Relaxed structures: Fm-3m NaI(110) on F-43m GaAs(110)

3 cells of NaI(110) on 4 of GaAs(110), with [1-1-2] along [1-10]; the film is strained by +2.2% and +2.2% in the plane and −1.4% along its normal. The learned potential PET-MAD placed the film on the substrate, for up to three pairs of terminations. DFT then relaxed up to 6 Å on each side of the interface, with the rest of the substrate held and the rest of the film rigid, and the same atoms of each slab alone.

The interface (48 As, 48 Ga, 24 I and 24 Na atoms), relaxed in r2SCAN+rVV10:
144
Lattice="7.9899 0 0 0 11.2994 0 0 0 53.76" pbc="T T F"
As 3.987 1.229 6.585
As 7.982 1.229 6.585
As 3.987 6.878 6.585
As 7.982 6.878 6.585
Ga 1.99 2.421 7.255
Ga 5.985 2.421 7.255
Ga 1.99 8.071 7.255
Ga 5.985 8.071 7.255
Ga 3.994 0.015 8.739
Ga 7.989 0.015 8.739
Ga 3.994 5.665 8.739
Ga 7.989 5.665 8.739
As 1.995 4.246 8.839
As 5.99 4.246 8.839
As 1.995 9.896 8.839
As 5.99 9.896 8.839
As 3.994 1.387 10.805
As 7.989 1.387 10.805
Ga 1.997 2.811 10.836
Ga 5.992 2.811 10.836
As 3.994 7.037 10.805
As 7.989 7.037 10.805
Ga 1.997 8.46 10.836
Ga 5.992 8.46 10.836
Ga 0 0 12.818
Ga 3.995 0 12.818
As 1.998 4.237 12.818
As 5.992 4.237 12.818
Ga 0 5.65 12.818
Ga 3.995 5.65 12.818
As 1.998 9.887 12.818
As 5.992 9.887 12.818
As 0 1.412 14.815
As 3.995 1.412 14.815
Ga 1.998 2.825 14.815
Ga 5.992 2.825 14.815
As 0 7.062 14.815
As 3.995 7.062 14.815
Ga 1.998 8.475 14.815
Ga 5.992 8.475 14.815
Ga 0 0 16.813
Ga 3.995 0 16.813
As 1.998 4.237 16.813
As 5.992 4.237 16.813
Ga 0 5.65 16.813
Ga 3.995 5.65 16.813
As 1.998 9.887 16.813
As 5.992 9.887 16.813
As 0 1.412 18.81
As 3.995 1.412 18.81
Ga 1.998 2.825 18.81
Ga 5.992 2.825 18.81
As 0 7.062 18.81
As 3.995 7.062 18.81
Ga 1.998 8.475 18.81
Ga 5.992 8.475 18.81
Ga 0 0 20.808
Ga 3.995 0 20.808
As 1.998 4.237 20.808
As 5.992 4.237 20.808
Ga 0 5.65 20.808
Ga 3.995 5.65 20.808
As 1.998 9.887 20.808
As 5.992 9.887 20.808
As 0 1.412 22.805
As 3.995 1.412 22.805
Ga 1.998 2.825 22.805
Ga 5.992 2.825 22.805
As 0 7.062 22.805
As 3.995 7.062 22.805
Ga 1.998 8.475 22.805
Ga 5.992 8.475 22.805
As 2.02 4.194 24.825
As 5.985 4.24 24.807
Ga 0.026 5.615 24.774
Ga 3.985 5.653 24.782
As 1.99 9.884 24.821
As 5.995 9.866 24.817
Ga 3.998 11.294 24.817
Ga 7.98 11.298 24.783
As 7.953 1.492 26.753
Ga 5.919 2.873 26.849
As 0.042 7.037 26.772
As 3.983 7.129 26.76
Ga 6.047 8.453 26.836
As 4.014 1.351 26.871
Ga 2.036 2.801 26.874
Ga 1.983 8.539 26.89
Ga 3.951 5.319 28.32
Ga 0.001 10.961 28.286
Ga 7.967 5.24 28.384
Ga 4.106 11.001 28.716
As 2.006 4.065 28.986
As 5.92 4.101 29.003
As 6.108 9.62 28.966
As 1.979 9.807 28.995
I 4.603 0.747 31.24
Na 0.22 9.101 31.42
I 2.748 7.24 31.622
Na 2.198 2.448 31.673
Na 5.23 5.569 31.898
I 7.747 4.002 32.134
I 1.059 0.045 33.624
Na 3.799 9.533 33.566
I 6.529 7.766 33.762
Na 6.45 1.973 33.945
I 3.808 3.829 34.032
Na 1.254 5.825 34.008
I 5.101 0.066 36
Na 7.824 9.562 36.044
Na 2.427 1.939 36.083
Na 5.184 5.807 36.095
I 2.524 7.728 36.089
I 7.813 3.88 36.211
I 1.151 0.126 38.324
Na 6.478 2.009 38.324
I 3.815 3.892 38.324
Na 1.151 5.775 38.324
I 6.478 7.659 38.324
Na 3.815 9.542 38.324
I 5.146 0.126 40.548
Na 2.483 2.009 40.548
I 7.81 3.892 40.548
Na 5.146 5.775 40.548
I 2.483 7.659 40.548
Na 7.81 9.542 40.548
I 1.151 0.126 42.771
Na 6.478 2.009 42.771
I 3.815 3.892 42.771
Na 1.151 5.775 42.771
I 6.478 7.659 42.771
Na 3.815 9.542 42.771
I 5.152 0.124 44.968
I 7.815 3.89 44.968
I 2.488 7.657 44.968
Na 2.494 2.008 45.093
Na 5.158 5.774 45.093
Na 7.821 9.541 45.093
Na 6.49 2.003 46.975
Na 1.163 5.77 46.975
Na 3.827 9.536 46.975
I 1.163 0.119 47.226
I 3.826 3.886 47.226
I 6.489 7.652 47.226

The strained slab of Fm-3m NaI(110) alone (24 I and 24 Na atoms), relaxed in r2SCAN+rVV10:
48
Lattice="7.9899 0 0 0 11.2994 0 0 0 28.8" pbc="T T F"
I 5.162 0.12 6.618
I 7.825 3.887 6.618
I 2.499 7.653 6.618
Na 2.5 2.006 6.885
Na 5.163 5.772 6.885
Na 7.827 9.539 6.885
Na 6.491 2.007 8.744
Na 1.164 5.774 8.744
Na 3.828 9.54 8.744
I 1.162 0.126 8.892
I 3.825 3.892 8.892
I 6.489 7.659 8.892
I 5.152 0.127 11.065
Na 2.491 2.01 11.107
I 7.815 3.894 11.065
Na 5.154 5.776 11.107
I 2.488 7.66 11.065
Na 7.817 9.543 11.107
I 1.154 0.128 13.281
Na 6.481 2.011 13.281
I 3.818 3.894 13.281
Na 1.154 5.777 13.281
I 6.481 7.661 13.281
Na 3.818 9.544 13.281
I 5.149 0.128 15.504
Na 2.486 2.011 15.504
I 7.813 3.894 15.504
Na 5.149 5.777 15.504
I 2.486 7.661 15.504
Na 7.813 9.544 15.504
I 1.154 0.128 17.728
Na 6.481 2.011 17.728
I 3.818 3.894 17.728
Na 1.154 5.777 17.728
I 6.481 7.661 17.728
Na 3.818 9.544 17.728
I 5.155 0.126 19.924
I 7.818 3.892 19.924
I 2.491 7.659 19.924
Na 2.497 2.01 20.05
Na 5.161 5.776 20.05
Na 7.824 9.543 20.05
Na 6.493 2.005 21.931
Na 1.166 5.772 21.931
Na 3.83 9.538 21.931
I 1.166 0.121 22.182
I 3.829 3.888 22.182
I 6.492 7.654 22.182
